Relaxed structures: KGaF4

In KGaF4, every Ga atom was replaced by Al or Sc. Each began in the structure of KGaF4, and the atoms and the lattice relaxed within its symmetry.

KScF4 (I-4m2), held on the lattice of KGaF4, relaxed in PBE:
{"group": "I-4m2", "cell": {"a": 7.505, "c": 3.694}, "sites": [["F", "8i", 0, 0.2189, 0.7678], ["K", "2c", 0, 0.5, 0.25], ["Sc", "2b", 0, 0, 0.5]]}
